Relaxed point defects in VMg3S4 (R-3m)

Each is one defect in a periodic cell, named by the atoms that it adds and removes. Nearby atoms may have rearranged, and its site needn't be the most stable one. Unless it was free, the lattice is the bulk crystal's, which may come from another functional.

One V vacancy (Mg48S64V15, net moment 2 μB), relaxed in r2SCAN+rVV10:
127
Lattice="3.6312 4.1983 11.9164 21.787 8.3965 23.8329 -10.8935 8.4226 -11.9257" pbc="T T T"
S -7.268 8.429 -7.479
Mg -5.456 7.381 -5.969
Mg -7.266 10.52 -5.959
S -5.436 9.477 -4.468
Mg -3.628 8.424 -2.982
Mg -5.508 11.601 -2.875
S -1.786 7.371 -1.447
S -3.654 10.517 -1.438
V -3.59 6.332 -0.006
V -1.862 9.463 -0.005
V -3.633 12.62 -0.008
S -1.804 5.264 1.417
S -3.654 8.391 1.433
S -0.031 8.408 1.432
S -5.345 11.502 1.414
S -1.782 11.575 1.41
S 0 2.202 1.458
Mg 1.756 1.021 2.87
Mg -3.636 10.522 2.948
Mg 0.009 10.517 2.947
Mg 0.007 4.182 2.954
Mg -1.823 7.348 2.961
Mg 1.813 7.362 2.956
S 0.002 6.302 4.442
S 3.632 6.303 4.449
S -1.816 9.463 4.442
S 1.82 9.465 4.435
S 0 12.617 4.437
S 3.631 12.629 4.449
S 1.831 3.146 4.457
Mg 1.823 11.571 5.941
Mg 3.639 14.716 5.942
Mg 1.816 5.243 5.968
Mg 5.443 5.253 5.976
Mg 0.011 8.405 5.952
Mg 3.64 8.408 5.955
S 3.636 4.204 7.475
S 1.827 7.364 7.453
S 5.438 7.358 7.467
S 0.001 10.514 7.451
S 3.63 10.518 7.457
S 1.819 13.67 7.458
S 5.449 13.665 7.457
Mg 1.804 9.453 8.946
Mg 5.434 9.46 8.941
Mg 3.646 12.619 8.946
Mg 7.281 12.623 8.949
Mg 1.802 15.773 8.947
Mg 3.638 6.255 9.039
Mg 7.258 6.298 8.966
S 9.111 5.244 10.499
S 5.549 5.316 10.498
S 3.609 8.421 10.482
S 7.241 8.428 10.476
S 5.477 11.565 10.474
S 9.091 11.555 10.491
S 3.603 14.72 10.472
S 7.227 14.721 10.477
V 5.411 7.363 11.907
V 9.032 7.355 11.912
V 3.68 10.511 11.913
V 7.304 10.488 11.913
V 5.4 13.664 11.913
V 9.054 13.7 11.908
S 7.241 6.301 13.346
S 5.486 9.462 13.347
S 7.235 12.586 13.328
S 10.872 12.596 13.343
S 5.464 15.769 13.331
S 10.866 6.298 13.353
S 9.108 9.448 13.352
S 9.015 15.731 13.376
Mg 10.899 14.763 14.785
Mg 9.063 5.246 14.881
Mg 12.71 5.242 14.878
Mg 7.266 8.395 14.889
Mg 10.905 8.399 14.878
Mg 9.066 11.563 14.875
Mg 12.695 11.56 14.886
Mg 7.288 14.722 14.859
S 10.894 16.814 16.349
S 9.081 7.352 16.368
S 12.708 7.35 16.368
S 10.89 10.499 16.369
S 14.523 10.501 16.372
S 9.087 13.654 16.364
S 12.698 13.658 16.366
Mg 9.077 15.765 17.848
Mg 10.889 6.301 17.883
Mg 12.699 9.448 17.883
Mg 10.887 12.61 17.872
Mg 14.519 12.612 17.868
Mg 12.706 15.774 17.856
S 10.888 8.392 19.389
S 14.521 8.4 19.385
S 12.707 11.555 19.388
S 16.343 11.554 19.379
S 10.892 14.716 19.374
S 14.525 14.716 19.378
S 12.699 17.872 19.369
Mg 16.343 7.352 20.868
Mg 14.535 10.501 20.875
Mg 18.182 10.493 20.874
Mg 12.702 13.672 20.864
Mg 16.337 13.654 20.864
Mg 14.528 16.835 20.869
Mg 12.748 19.987 20.946
S 16.357 9.448 22.405
S 19.909 9.486 22.36
S 14.495 12.61 22.39
S 18.129 12.629 22.41
S 16.38 15.754 22.391
S 14.524 18.816 22.365
V 14.573 8.398 23.833
V 18.229 8.397 23.831
V 19.947 11.515 23.831
V 16.294 11.552 23.826
V 14.575 14.706 23.826
V 16.304 17.853 23.833
S 18.12 10.495 25.262
S 16.371 13.651 25.268
Mg 20.012 9.426 26.706
Mg 18.174 12.594 26.79
S 19.962 11.538 28.284
Mg 21.796 10.498 29.781
Mg 19.979 13.635 29.79
S 21.787 12.585 31.288
